Relaxed structures: amorphous SiO2/HfO2 with an oxide layer of 75% Sr and 25% Gd

Each slab has the added oxide between SiO2 below and HfO2 above. Learned potentials melted, quenched and relaxed it. DFT then relaxed only its middle, for up to 12 steps.

A slab (Gd2Hf24O105Si24Sr6), relaxed in r2SCAN:
161
Lattice="10.5 0 0 0 10.5 0 0 0 29" pbc="T T F"
O 1.267 0.123 5.16
O 2.345 2.781 5.332
O 0.49 7.967 5.265
O 6.557 0.323 5.355
O 9.202 10.196 5.401
O 3.813 0.568 5.472
O 9.549 5.747 5.653
Si 0.176 9.542 5.733
Si 2.338 1.19 5.79
O 1.743 5.409 5.818
O 5.148 8.707 5.761
O 7.135 4.186 5.979
O 4.388 4.452 6.046
Si 5.132 10.328 6.018
Si 0.481 6.482 6.051
O 7.004 6.656 6.074
Si 2.765 4.144 6.188
Si 7.849 10.387 6.286
Si 8.097 5.47 6.354
Si 6.256 7.944 6.693
Si 5.749 4.013 6.869
O 7.51 8.94 6.957
O 0.181 9.492 7.347
O 1.971 1.234 7.373
O 5.652 2.505 7.423
O 7.8 0.941 7.547
O 5.297 0.058 7.643
O 0.517 6.892 7.625
O 2.685 3.723 7.758
O 8.501 5.274 7.929
O 5.387 7.601 8.023
Si 6.307 1.23 8.195
O 5.978 4.854 8.259
Si 0.326 8.301 8.415
Si 2.272 2.344 8.503
Si 5.542 6.266 9.011
O 1.732 8.434 9.229
O 3.36 1.51 9.41
Si 8.202 5.453 9.508
O 9.616 8.42 9.479
O 1.232 2.875 9.699
O 6.495 1.205 9.761
O 6.986 6.533 9.788
O 4.29 6.101 9.952
O 7.807 3.986 10.055
O 9.488 6.003 10.361
Si 2.015 8.515 10.832
Si 3.178 0.916 10.926
Si 9.643 7.523 10.923
O 2.192 10.135 11.077
Si 1.712 3.435 11.204
O 2.621 4.759 11.184
Sr 9.349 10.492 11.29
Si 6.134 1.098 11.359
O 3.276 7.703 11.411
O 4.63 0.488 11.467
O 0.631 7.946 11.499
Si 7.627 3.523 11.589
Si 3.682 6.005 11.617
O 2.673 2.209 11.763
O 8.821 2.458 11.838
O 6.244 2.661 11.831
O 8.542 8.153 11.847
O 7.097 0.049 12.034
O 5.29 5.661 12.09
Sr 6.126 8.3 12.069
O 0.573 3.53 12.345
O 7.651 4.828 12.54
O 0.009 0.971 13.088
Si 9.985 2.482 13.059
O 3.22 6.072 13.263
Si 6.315 5.362 13.352
Sr 3.653 3.173 13.974
O 4.492 9.156 14.032
O 6.415 6.724 14.224
O 5.941 4.133 14.341
O 9.265 2.937 14.396
O 2.847 0.915 14.468
O 5.527 1.076 14.534
Hf 3.327 7.56 14.616
Si 4.204 0.153 14.808
O 1.704 8.366 14.871
Gd 7.379 2.166 15.275
Sr 0.683 10.482 15.334
Sr 6.465 8.991 15.781
O 3.639 4.264 16.028
O 8.162 0.348 16.231
Gd 5.607 5.187 16.348
O 4.268 7.159 16.381
O 4.253 10.193 16.378
O 7.051 3.409 17.03
O 1.193 0.814 17.648
O 0.963 3.382 17.808
Hf 2.826 3.938 17.807
O 7.199 6.02 17.858
O 9.933 8.963 17.853
Hf 3.111 0.333 18.013
O 3.744 2.2 18.047
O 9.738 5.636 17.998
O 1.999 5.847 17.953
O 2.293 8.896 17.995
O 7.352 8.909 17.974
Hf 8.731 0.113 18.211
O 9.173 2.077 18.237
Hf 8.622 3.982 18.333
Hf 3.308 7.256 18.284
O 4.642 4.999 18.504
Hf 8.809 7.362 18.451
O 4.773 10.378 19.108
Sr 5.746 2.177 19.3
Hf 0.596 2.068 19.352
O 4.991 7.51 19.361
Hf 0.87 9.142 19.505
Hf 0.741 5.459 19.552
Hf 6.12 5.807 19.562
Hf 6.159 9.175 19.605
O 10.113 0.234 19.74
O 7.425 0.293 19.822
O 10.227 7.363 19.828
O 10.002 3.865 19.894
O 7.293 4.097 19.851
O 2.182 0.375 19.957
O 2.209 3.948 19.967
O 2.247 7.372 20.036
O 7.499 7.379 20.041
O 1.027 2.147 21.628
O 6.273 2.152 21.634
O 6.271 5.646 21.619
O 1.019 5.651 21.632
O 1.02 9.141 21.634
O 6.274 9.142 21.627
O 3.551 2.145 21.827
O 8.8 2.149 21.822
O 3.545 5.646 21.82
O 8.798 5.649 21.831
O 3.548 9.144 21.822
O 8.799 9.15 21.835
Hf 2.436 0.395 22.113
Hf 7.687 0.399 22.118
Hf 2.435 3.896 22.111
Hf 7.684 3.899 22.112
Hf 2.43 7.396 22.116
Hf 7.686 7.398 22.112
Hf 5.019 2.146 23.216
Hf 10.271 2.148 23.211
Hf 5.021 5.645 23.204
Hf 10.269 5.647 23.219
Hf 5.019 9.143 23.209
Hf 10.271 9.147 23.221
O 1.064 0.398 23.584
O 3.873 0.394 23.64
O 6.313 0.395 23.585
O 9.124 0.404 23.646
O 1.064 3.899 23.584
O 3.873 3.897 23.637
O 6.313 3.902 23.584
O 9.122 3.896 23.641
O 1.063 7.398 23.594
O 3.872 7.396 23.636
O 6.312 7.392 23.58
O 9.121 7.399 23.646

A slab (Gd2Hf24O105Si24Sr6), relaxed in r2SCAN:
161
Lattice="10.5 0 0 0 10.5 0 0 0 29" pbc="T T F"
O 7.506 3.908 5.035
O 5.923 6.235 5.224
O 10.264 2.8 5.312
Si 8.931 3.667 5.821
Si 6.281 4.722 5.796
O 1.143 0.468 5.942
O 2.437 2.69 5.949
O 4.933 3.802 5.868
O 3.517 6.931 5.853
O 5.306 8.948 5.866
O 9.44 5.187 6.131
Si 5.055 7.336 6.09
O 4.754 1.205 6.16
Si 0.943 2.064 6.228
O 1.452 8.335 6.348
Si 3.985 2.627 6.497
O 1.377 5.684 6.673
Si 4.836 10.209 6.825
Si 2.263 7.018 6.856
Si 1.723 9.815 6.927
O 8.547 2.899 7.204
O 6.855 5.044 7.285
O 3.308 9.922 7.252
Si 10.419 5.594 7.352
O 5.298 7.05 7.677
O 0.447 2.175 7.797
O 3.798 2.827 8.101
O 10.167 6.987 8.129
O 5.816 10.239 8.131
Si 6.586 6.3 8.27
O 7.691 7.498 8.335
O 1.031 9.946 8.349
Si 9.658 3 8.382
O 2.628 7.058 8.437
O 10.247 4.505 8.534
Si 9.068 7.368 9.262
O 6.641 1.795 9.421
Si 5.719 0.472 9.558
Si 3.597 2.477 9.637
O 9.092 2.554 9.815
O 6.168 5.953 9.8
O 9.467 8.889 9.827
O 4.23 1.011 9.893
Si 0.545 9.5 9.857
Si 2.856 7.423 9.973
O 2.125 2.482 10.299
O 4.347 3.744 10.327
O 4.281 8.129 10.283
O 9.104 6.277 10.401
O 1.562 8.312 10.411
Si 7.602 2.477 10.519
O 2.872 6.035 10.843
O 6.128 9.938 10.764
O 7.266 3.987 10.953
O 0.362 0.053 11.053
Si 6.505 5.372 11.252
Si 3.73 4.786 11.399
Si 4.994 8.959 11.499
O 7.633 1.637 11.84
Si 1.898 2.582 11.929
Gd 8.87 10.381 12.034
Gd 9.57 4.735 12.067
O 5.111 5.253 12.137
O 3.751 9.684 12.177
O 0.439 2.99 12.328
O 7.456 6.095 12.332
O 2.789 3.961 12.408
O 5.821 8.087 12.581
O 2.654 1.467 12.767
O 8.415 8.427 13.053
Si 7.154 7.43 13.275
Si 3.321 0.127 13.468
O 0.212 5.69 13.521
Sr 0.829 7.944 13.482
O 8.538 3.751 13.762
O 8.879 0.878 14.072
O 2.092 9.873 14.186
O 4.644 0.432 14.282
Si 8.747 2.418 14.706
O 6.926 6.833 14.727
Sr 1.609 3.95 14.772
Sr 5.745 4.251 14.859
Sr 9.066 5.798 15.372
Sr 6.599 0.12 15.529
Sr 0.401 0.15 15.645
O 7.347 2.491 15.628
O 10.158 2.665 15.57
O 3.697 3.312 15.603
O 10.464 8.026 15.689
O 1.733 1.587 17.294
O 1.604 4.119 17.331
O 5.371 1.586 17.365
O 5.573 4.13 17.364
O 1.922 6.836 17.405
O 5.409 9.344 17.439
O 8.59 9.366 17.419
O 8.841 1.527 17.515
Hf 3.587 2.763 17.47
O 8.795 4.122 17.466
O 8.701 6.841 17.504
O 5.253 6.872 17.485
O 1.802 9.351 17.496
Hf 0.106 7.973 17.678
Hf 7.106 2.725 17.788
Hf 0.018 2.758 17.784
Hf 3.545 7.96 17.905
Hf 7.022 7.97 17.925
Hf 1.81 5.373 18.905
Hf 5.304 5.366 18.944
Hf 8.811 0.117 18.997
Hf 1.816 0.203 18.971
Hf 5.287 0.197 18.961
Hf 8.795 5.415 19.012
O 3.545 1.254 19.055
O 0.083 6.465 19.089
O 7.038 1.246 19.216
O 0.091 1.271 19.214
O 3.574 3.991 19.201
O 3.545 6.516 19.286
O 7.011 6.499 19.291
O 0.039 3.979 19.424
O 7.073 3.974 19.439
O 3.579 9.244 19.438
O 10.477 9.238 19.366
O 7.038 9.224 19.491
O 1.795 5.106 21.063
O 5.293 5.11 21.062
O 8.799 5.107 21.066
O 1.796 10.359 21.079
O 5.297 10.363 21.079
O 8.797 10.358 21.08
O 1.796 2.577 21.264
O 5.298 2.582 21.266
O 8.8 2.577 21.262
O 1.796 7.832 21.27
O 5.298 7.835 21.274
O 8.796 7.831 21.27
Hf 0.049 3.694 21.545
Hf 3.546 3.693 21.544
Hf 7.05 3.693 21.543
Hf 0.046 8.946 21.562
Hf 3.546 8.945 21.561
Hf 7.048 8.947 21.564
Hf 1.797 1.109 22.661
Hf 5.298 1.111 22.661
Hf 8.799 1.111 22.661
Hf 1.795 6.352 22.652
Hf 5.296 6.353 22.652
Hf 8.796 6.355 22.654
O 0.05 5.057 23.022
O 3.545 5.056 23.02
O 7.045 5.059 23.016
O 0.05 10.312 23.038
O 3.548 10.311 23.037
O 7.048 10.314 23.038
O 0.047 2.256 23.08
O 3.546 2.254 23.077
O 7.05 2.256 23.076
O 0.044 7.499 23.083
O 3.545 7.497 23.081
O 7.047 7.499 23.085

A slab (Gd2Hf24O105Si24Sr6), relaxed in r2SCAN:
161
Lattice="10.5 0 0 0 10.5 0 0 0 29" pbc="T T F"
O 0.204 5.249 5.239
O 2.096 7.242 5.373
O 9.776 2.42 5.494
O 7.091 1.838 5.64
O 10 7.893 5.595
O 7.37 8.236 5.578
O 4.869 7.239 5.709
O 8.949 10.359 5.703
Si 0.604 6.722 5.86
Si 8.625 1.405 6.126
Si 10.411 3.842 6.076
O 4.255 3.054 6.245
Si 3.409 7.758 6.217
Si 8.78 8.806 6.176
O 3.461 9.398 6.242
Si 6.324 7.329 6.43
Si 5.748 2.313 6.527
O 7.015 5.874 6.62
O 1.421 3.504 6.659
O 5.224 0.851 7.048
O 9.135 4.276 6.989
O 2.651 1.291 7.235
Si 2.862 2.906 7.166
Si 3.783 0.12 7.273
O 6.499 3.457 7.399
Si 7.624 4.631 7.443
O 0.657 6.54 7.477
O 3.221 7.095 7.696
O 8.755 1.414 7.769
O 8.639 8.682 7.825
O 6.136 8.044 7.894
Si 1.826 6.92 8.519
O 3.176 3.6 8.624
O 3.758 9.966 8.734
Si 7.291 8.768 8.784
O 7.843 4.937 9.007
O 7.026 10.352 9.032
Si 8.225 0.922 9.184
O 1.619 8.306 9.339
O 1.826 5.705 9.556
O 9.481 0.203 9.854
O 7.617 2.236 9.858
Si 3.012 4.604 9.908
Si 2.675 9.52 9.909
O 7.705 8.131 10.157
Si 7.672 3.794 10.277
O 4.349 5.436 10.257
O 1.569 0.097 10.418
Sr 9.748 7.167 10.376
Si 0.046 0.072 11.084
O 6.292 3.995 11.052
O 3.645 8.955 11.07
O 2.434 3.873 11.188
O 8.96 3.861 11.263
Si 5.478 5.341 11.478
O 6.456 6.52 11.758
O 10.203 9.151 11.78
O 10.219 1.451 11.895
Si 9.614 2.872 12.458
Sr 6.999 8.597 12.489
Si 1.998 3.582 12.725
Si 3.472 8.716 12.701
O 0.386 3.819 12.827
O 4.623 5.037 12.849
O 2.847 7.157 12.8
O 2.554 2.206 13.163
O 2.37 9.689 13.257
O 4.847 8.677 13.545
Si 3.494 5.922 13.636
O 8.801 2.68 13.803
O 2.335 4.799 13.808
Sr 0.455 8.502 14.101
O 8.286 8.547 14.655
Gd 2.285 0.838 14.845
O 4.633 1.263 14.878
O 0.272 0.061 15.083
O 4.016 6.268 15.105
Sr 8.567 0.638 15.189
Sr 10.368 4.215 15.443
O 9.941 6.591 15.358
Sr 4.496 3.748 15.566
Si 8.591 7.383 15.755
Gd 4.752 8.228 15.886
O 7.341 6.34 15.989
O 2.004 2.782 16.058
Si 5.41 1.012 16.237
O 2.97 9.504 16.166
O 6.611 2.147 16.314
O 6.167 10.038 16.363
O 8.695 8.037 17.34
O 4.256 1.374 17.419
O 8.782 0.84 17.686
O 8.628 4.234 17.695
O 6.061 4.34 17.841
O 3.39 4.451 17.803
O 3.479 7.556 17.797
O 0.844 4.431 17.875
O 0.943 7.728 17.882
O 6.118 7.79 17.856
Hf 2.148 9.394 17.948
O 1.276 0.773 17.993
Hf 2.129 2.714 18.004
Hf 7.314 5.935 17.981
Hf 7.394 2.583 18.193
Hf 7.335 9.547 18.203
Hf 2.185 6.046 18.349
O 6.465 0.8 18.564
O 3.672 9.668 19.24
Hf 10.094 0.81 19.282
O 8.837 6.158 19.333
Hf 10.02 7.846 19.338
Hf 4.709 0.925 19.427
Hf 4.72 4.329 19.408
Hf 9.941 4.3 19.355
Hf 4.782 7.765 19.412
O 8.873 9.519 19.513
O 8.874 2.535 19.608
O 3.543 2.577 19.564
O 0.826 2.625 19.733
O 3.542 6.048 19.81
O 6.093 6.06 19.775
O 0.86 9.503 19.799
O 6.089 2.755 19.856
O 0.821 6.068 19.869
O 6.138 9.322 19.881
O 4.944 0.811 21.484
O 10.195 0.812 21.483
O 4.944 4.311 21.486
O 10.194 4.31 21.481
O 4.944 7.81 21.482
O 10.193 7.816 21.482
O 2.223 0.815 21.677
O 7.473 0.808 21.683
O 2.223 4.314 21.679
O 7.471 4.307 21.679
O 2.222 7.816 21.675
O 7.472 7.812 21.681
Hf 1.109 2.564 21.966
Hf 6.357 2.558 21.969
Hf 1.108 6.066 21.963
Hf 6.358 6.06 21.968
Hf 1.105 9.565 21.964
Hf 6.357 9.561 21.969
Hf 3.692 0.812 23.069
Hf 8.945 0.81 23.071
Hf 3.694 4.313 23.071
Hf 8.945 4.309 23.066
Hf 3.692 7.814 23.066
Hf 8.944 7.813 23.069
O 4.989 2.561 23.443
O 10.24 2.564 23.439
O 4.99 6.065 23.442
O 10.241 6.065 23.436
O 4.983 9.561 23.436
O 10.236 9.565 23.438
O 2.547 2.565 23.495
O 7.798 2.561 23.496
O 2.548 6.066 23.49
O 7.8 6.059 23.491
O 2.541 9.565 23.494
O 7.793 9.561 23.502

A slab (Gd2Hf24O105Si24Sr6), relaxed in r2SCAN:
161
Lattice="10.5 0 0 0 10.5 0 0 0 29" pbc="T T F"
O 7.592 0.254 5.224
O 5.003 0.852 5.214
O 8.409 8.034 5.229
O 10.147 10.115 5.45
O 2.281 0.068 5.5
O 7.334 5.437 5.601
O 4.732 4.597 5.664
O 6.743 2.852 5.769
Si 8.635 9.6 5.751
Si 6.46 1.243 5.884
O 2.041 4.934 5.937
Si 3.574 0.929 6.012
O 3.147 2.494 5.967
O 9.927 5.965 6.034
Si 8.407 6.592 6.059
Si 6.264 4.363 6.219
Si 3.355 4.049 6.352
Si 0.918 10.482 6.398
Si 0.693 5.272 6.805
O 0.814 1.424 7.121
O 8.428 9.501 7.36
O 3.861 0.274 7.488
O 6.341 0.931 7.476
O 0.218 3.897 7.47
O 7.872 6.981 7.552
O 0.94 9.397 7.602
O 5.873 8.886 7.667
O 6.105 4.55 7.851
O 3.555 4.084 7.978
O 1.153 6.205 8.033
Si 7.405 8.448 8.056
Si 5.293 10.36 8.129
Si 0.314 2.493 8.211
O 9.287 2.164 8.604
Si 4.897 4.13 8.891
Si 0.798 9.534 9.234
O 1.359 2.618 9.391
O 5.948 2.872 9.484
Si 0.93 6.655 9.527
O 9.93 10.38 9.585
O 5.27 0.251 9.699
O 0.237 8.065 9.69
O 7.392 8.463 9.698
O 5.176 5.47 9.824
Sr 7.99 4.254 9.858
O 2.135 9.989 9.881
Si 9.179 1.201 10.003
O 10.385 5.587 10.219
O 3.762 3.438 10.251
O 2.341 6.599 10.326
O 7.63 1.213 10.396
Si 6.008 1.543 10.474
Si 2.31 2.996 10.649
O 9.952 1.946 11.225
Si 7.062 8.38 11.325
Si 5.336 5.56 11.417
O 1.554 4.119 11.546
O 6.28 6.892 11.608
Sr 3.582 10.296 11.642
O 2.115 1.784 11.736
Si 0.306 5.073 11.737
O 5.43 1.667 11.937
Si 2.588 6.744 11.923
O 6.384 4.499 12.026
O 8.43 8.029 12.142
O 6.015 9.325 12.057
Si 0.589 1.426 12.332
O 9.413 4.651 12.328
O 3.936 5.81 12.259
O 2.868 8.159 12.539
O 1.104 6.266 12.604
O 0.562 10.389 12.581
Gd 7.96 6.057 13.1
Sr 10.467 8.514 13.628
O 0.365 2.332 13.668
Sr 6.063 3.001 13.932
Sr 4.853 7.909 13.906
O 8.334 2.784 14.608
O 6.383 5.949 14.63
Si 9.816 2.321 14.938
O 8.78 7.11 14.922
O 3.096 9.463 15.145
O 3.029 6.795 15.335
O 4.258 3.855 15.627
O 9.897 0.804 15.662
Gd 2.303 4.735 15.709
Si 2.444 8.212 15.896
O 0.117 3.388 15.968
Hf 7.3 6.76 16.115
O 0.842 7.975 16.136
O 5.767 8.089 16.497
Sr 4.474 0.15 16.962
O 5.938 2.053 17.3
O 3.214 2.298 17.445
O 6.011 5.474 17.425
O 3.141 8.417 17.446
O 8.602 8.813 17.431
O 0.711 5.414 17.532
O 8.602 5.829 17.476
Hf 9.719 0.288 17.551
Hf 4.786 3.636 17.578
O 3.397 5.416 17.634
O 8.613 2.075 17.709
Hf 10.163 7.316 17.786
Hf 10.108 3.559 17.95
Hf 4.718 7.016 17.861
O 0.552 1.652 18.191
O 0.528 9.414 18.296
O 6.208 10.45 18.851
Hf 7.111 1.823 18.963
Hf 2.273 2.083 19.125
Hf 7.404 5.421 19.127
O 6.287 3.699 19.214
Hf 2.08 5.425 19.161
O 6.26 7.294 19.157
Hf 2.173 8.865 19.196
Hf 7.49 8.957 19.156
O 1.015 7.167 19.289
O 3.127 0.19 19.442
O 1.031 3.736 19.382
O 8.706 0.178 19.515
O 8.853 3.99 19.538
O 3.565 3.73 19.579
O 3.556 7.215 19.605
O 8.839 7.263 19.593
O 2.354 1.988 21.216
O 7.603 1.991 21.227
O 2.352 5.492 21.221
O 7.599 5.494 21.233
O 2.35 8.983 21.216
O 7.597 8.987 21.229
O 4.883 1.987 21.418
O 10.13 1.989 21.422
O 4.882 5.487 21.415
O 10.128 5.489 21.421
O 4.879 8.985 21.423
O 10.126 8.985 21.425
Hf 3.77 0.236 21.7
Hf 9.018 0.237 21.711
Hf 3.768 3.737 21.699
Hf 9.016 3.738 21.714
Hf 3.765 7.235 21.702
Hf 9.012 7.237 21.716
Hf 1.108 1.985 22.805
Hf 6.353 1.986 22.811
Hf 1.103 5.486 22.807
Hf 6.347 5.486 22.814
Hf 1.106 8.983 22.806
Hf 6.351 8.985 22.814
O 2.401 0.233 23.17
O 5.206 0.238 23.234
O 7.648 0.239 23.182
O 10.461 0.237 23.234
O 2.401 3.732 23.174
O 5.205 3.739 23.231
O 7.647 3.734 23.189
O 10.46 3.739 23.236
O 2.401 7.239 23.18
O 5.204 7.233 23.234
O 7.648 7.241 23.194
O 10.459 7.234 23.238

A slab (Gd2Hf24O105Si24Sr6), relaxed in r2SCAN:
161
Lattice="10.5 0 0 0 10.5 0 0 0 29" pbc="T T F"
O 1.678 7.81 5.078
O 2.26 10.498 5.311
O 1.025 2.388 5.521
O 9.948 6.637 5.543
O 1.518 5.007 5.576
O 4.038 8.484 5.73
O 7.526 5.428 5.849
Si 2.509 8.99 5.836
Si 1.042 6.544 5.86
Si 2.102 1.363 6.186
O 3.497 2.172 6.176
O 5.216 6.1 6.211
O 5.687 0.768 6.336
O 5.747 3.474 6.251
Si 0.705 3.779 6.296
O 9.637 4.157 6.269
Si 9.001 5.64 6.398
Si 6.244 4.941 6.697
Si 4.938 7.596 6.739
Si 4.978 2.168 6.791
O 6.199 8.6 7.011
O 2.074 9.091 7.389
O 1.365 6.654 7.459
Si 6.011 10.142 7.477
O 1.629 1.094 7.735
O 0.963 3.523 7.898
O 8.922 6.267 7.89
O 7.383 0.137 8.145
O 4.189 7.248 8.107
O 9.574 1.588 8.194
O 6.573 4.87 8.304
O 4.911 2.234 8.434
Si 1.471 7.997 8.384
Si 0.591 2.062 8.538
O 4.709 10.22 8.503
O 10.448 8.305 8.811
Si 8.236 1.189 9.013
Si 9.562 6.953 9.202
O 7.442 2.57 9.291
Si 4.646 1.027 9.481
Si 6.952 4.061 9.674
Si 3.921 7.59 9.713
O 2.314 7.803 9.737
O 10.46 5.735 9.88
O 1.028 2.077 10.055
O 8.435 7.347 10.276
O 8.71 0.44 10.377
O 3.373 1.252 10.434
O 4.356 6.217 10.403
O 5.811 0.655 10.53
O 3.06 3.857 10.519
O 8.139 4.725 10.558
O 5.698 4.038 10.737
O 4.425 8.805 10.699
Si 2.369 2.438 10.873
Si 4.273 4.774 11.116
Si 9.71 4.926 11.086
O 6.828 8.924 11.379
Si 5.521 9.803 11.414
O 9.975 3.35 11.495
Si 7.973 7.847 11.764
Si 8.979 0.024 11.923
O 9.172 8.915 12.232
O 10.323 0.812 12.391
O 1.831 2.484 12.413
O 9.887 5.726 12.444
Si 0.189 2.38 12.634
O 3.989 5.072 12.667
O 7.276 6.809 12.782
O 7.798 0.563 12.868
O 5.202 10.418 12.889
Sr 7.845 4.228 13.231
Sr 1.566 6.181 13.563
Si 6.457 0.625 13.81
Gd 5.198 6.451 13.942
O 10.172 2.91 14.036
O 6.37 2.193 14.162
O 3.49 7.539 14.568
O 6.501 10.088 15.041
O 5.387 4.881 15.313
O 8.427 4.466 15.456
O 1.136 4.941 15.567
Sr 3.221 3.623 15.911
Sr 4.2 9.579 15.863
Hf 10.129 3.623 15.978
Gd 6.67 3.245 16.186
Sr 8.48 9.566 16.286
O 1.186 2.149 16.423
O 4.747 1.857 16.611
O 8.786 2.101 16.726
O 9.603 7.558 17.086
Sr 1.428 6.578 17.457
O 3.624 7.959 17.792
O 9.851 4.913 17.881
O 6.711 7.779 17.89
O 3.17 0.035 18.023
O 3.581 5.206 17.963
O 10.163 10.429 18.048
Hf 1.388 1.211 18.116
O 6.694 5.211 18.069
O 7.022 10.485 18.119
Hf 8.4 6.547 18.216
O 6.657 2.476 18.342
Hf 5.041 6.656 18.408
Hf 4.764 1.52 18.545
Hf 8.504 1.47 18.608
O 2.87 2.539 18.669
O 0.037 2.366 18.997
O 1.423 8.132 19.433
Hf 3.219 9.147 19.53
O 8.598 8.091 19.604
Hf 6.793 9.202 19.608
Hf 6.688 4.005 19.715
Hf 10.09 4.137 19.714
Hf 3.303 4.21 19.673
Hf 10.305 9.261 19.704
O 5.028 8.076 19.874
O 4.987 0.083 20.031
O 8.396 2.95 20.003
O 4.93 2.973 19.97
O 1.447 5.041 20.041
O 1.479 0.114 20.098
O 4.991 5.468 20.136
O 8.467 5.468 20.098
O 8.523 0.089 20.189
O 3.226 4.215 21.783
O 6.728 4.215 21.785
O 10.229 4.216 21.787
O 3.228 9.465 21.772
O 6.725 9.467 21.773
O 10.228 9.47 21.771
O 3.227 1.491 21.967
O 6.727 1.491 21.97
O 10.227 1.496 21.968
O 3.228 6.739 21.978
O 6.729 6.739 21.976
O 10.228 6.742 21.966
Hf 1.477 0.376 22.254
Hf 4.976 0.375 22.253
Hf 8.477 0.378 22.253
Hf 1.477 5.624 22.267
Hf 4.978 5.625 22.268
Hf 8.478 5.624 22.268
Hf 3.228 2.957 23.363
Hf 6.727 2.957 23.365
Hf 10.228 2.958 23.366
Hf 3.228 8.213 23.359
Hf 6.729 8.214 23.359
Hf 10.228 8.212 23.354
O 8.476 4.25 23.741
O 1.479 4.25 23.739
O 4.976 4.25 23.738
O 1.476 9.503 23.725
O 4.976 9.504 23.726
O 8.474 9.503 23.722
O 1.477 1.808 23.785
O 4.976 1.808 23.783
O 8.477 1.808 23.787
O 1.473 7.063 23.789
O 4.978 7.063 23.791
O 8.481 7.064 23.788

A slab (Gd2Hf24O105Si24Sr6), relaxed in r2SCAN:
161
Lattice="10.5 0 0 0 10.5 0 0 0 29" pbc="T T F"
O 5.72 2.302 5.134
O 0.426 2.668 5.069
O 3.056 2.138 5.192
O 8.345 2.953 5.222
O 6.562 4.777 5.7
Si 6.883 3.196 5.83
Si 9.728 3.36 5.93
Si 4.426 1.811 5.982
Si 1.737 2.535 6.025
O 4.343 6.039 6.024
O 10.031 4.957 6.055
O 3.531 8.483 6.103
O 1.696 6.511 6.203
O 4.562 0.267 6.359
Si 3.181 6.99 6.604
Si 5.746 5.693 6.749
O 1.871 3.975 6.794
Si 0.891 5.282 6.895
O 1.403 1.349 7.101
O 6.633 6.939 7.237
Si 4.098 9.515 7.226
O 4.299 2.592 7.406
O 6.863 2.815 7.424
O 9.836 2.84 7.484
O 9.449 0.381 7.959
Si 0.095 1.511 8.057
O 5.412 4.876 8.11
O 5.341 8.984 8.115
Si 5.512 3.273 8.225
O 3.284 7.019 8.239
O 7.892 8.933 8.287
O 0.522 5.616 8.434
Si 6.588 8.017 8.441
O 2.936 9.624 8.377
O 10.299 8.273 8.515
Si 9.256 9.504 8.836
Si 0.339 6.977 9.32
Si 2.968 8.256 9.341
O 0.607 1.731 9.546
O 5.568 2.715 9.724
O 6.554 7.391 9.921
O 1.692 7.492 10.038
O 9.197 9.759 10.435
O 9.931 6.723 10.646
O 3.954 8.386 10.604
O 6.063 4.957 10.671
O 1.552 9.996 10.836
Si 1.03 0.96 10.893
Si 5.639 3.484 11.149
Si 6.374 6.425 11.179
O 4.772 0.942 11.574
O 2.147 1.948 11.585
O 4.132 3.485 11.833
O 10.201 1.152 11.893
Si 9.369 5.963 11.936
Si 9.035 10.45 11.934
O 7.535 0.57 11.964
O 9.537 4.397 11.992
O 7.752 6.333 12.056
Si 4.474 8.266 12.149
Si 3.65 1.942 12.195
O 5.169 6.761 12.221
O 6.594 3.006 12.322
O 5.817 9.182 12.266
Si 6.018 0.279 12.427
Sr 1.077 8.381 12.475
O 9.405 9.515 13.169
Sr 0.676 3.103 13.283
O 3.397 8.453 13.304
O 9.854 6.545 13.392
Gd 7.729 4.344 13.541
O 3.514 1.741 13.768
O 5.778 0.653 13.976
O 1.58 5.326 13.974
Sr 3.97 4.707 14.442
Si 0.465 6.251 14.668
O 9.121 3.268 14.753
O 0.83 7.795 15.017
Si 4.677 1.188 15.089
O 6.43 4.752 15.184
O 4.621 2.708 15.72
O 1.469 2.789 15.765
Sr 2.995 8.575 15.837
Sr 9.286 9.016 15.795
O 3.434 0.441 15.914
O 10.231 5.553 15.952
O 5.936 0.764 16.334
O 3.495 6.25 16.291
Gd 6.882 2.857 16.422
Hf 10.168 3.341 16.428
O 9.325 1.554 16.756
Hf 2.831 2.048 17.052
Sr 6.007 6.188 17.275
O 8.311 7.139 17.624
O 3.42 3.828 17.724
O 8.633 4.142 17.697
O 0.177 9.666 17.844
Hf 2.564 5.637 17.88
O 4.75 9.002 17.857
O 0.762 4.418 18.008
O 7.79 9.719 18.039
O 6.024 3.87 18.06
Hf 5.86 0.175 18.235
O 1.094 7.036 18.208
Hf 9.761 5.949 18.267
Hf 9.287 0.579 18.496
O 1.445 1.81 18.464
O 4.404 1.594 18.721
O 7.325 1.659 18.699
O 3.88 6.402 19.057
Hf 4.514 3.464 19.45
Hf 7.866 3.413 19.524
Hf 7.888 8.276 19.542
Hf 0.735 8.624 19.488
O 6.309 7.168 19.567
O 9.584 2.123 19.735
Hf 0.792 3.229 19.685
Hf 4.515 8.179 19.682
O 9.647 7.263 19.805
O 9.609 4.613 20.036
O 2.626 9.161 19.97
O 2.606 4.21 20.094
O 6.075 9.694 20.092
O 9.583 9.787 20.133
O 6.186 4.264 20.285
O 0.878 8.462 21.744
O 4.38 8.463 21.745
O 7.884 8.457 21.747
O 0.879 3.21 21.755
O 4.381 3.211 21.752
O 7.888 3.208 21.755
O 0.878 0.489 21.939
O 4.382 0.489 21.941
O 7.881 0.485 21.936
O 0.876 5.736 21.947
O 4.378 5.735 21.948
O 7.881 5.735 21.947
Hf 2.626 4.621 22.237
Hf 6.129 4.623 22.239
Hf 9.629 4.618 22.242
Hf 2.628 9.874 22.225
Hf 6.13 9.872 22.228
Hf 9.63 9.868 22.224
Hf 0.878 1.954 23.334
Hf 4.381 1.957 23.334
Hf 7.882 1.951 23.334
Hf 0.877 7.21 23.331
Hf 4.377 7.211 23.331
Hf 7.88 7.208 23.333
O 2.631 3.248 23.709
O 6.128 3.249 23.708
O 9.63 3.245 23.716
O 2.626 8.502 23.697
O 6.125 8.503 23.703
O 9.629 8.5 23.703
O 2.629 0.807 23.753
O 6.134 0.807 23.757
O 9.628 0.802 23.755
O 2.626 6.061 23.761
O 6.129 6.063 23.761
O 9.627 6.059 23.764
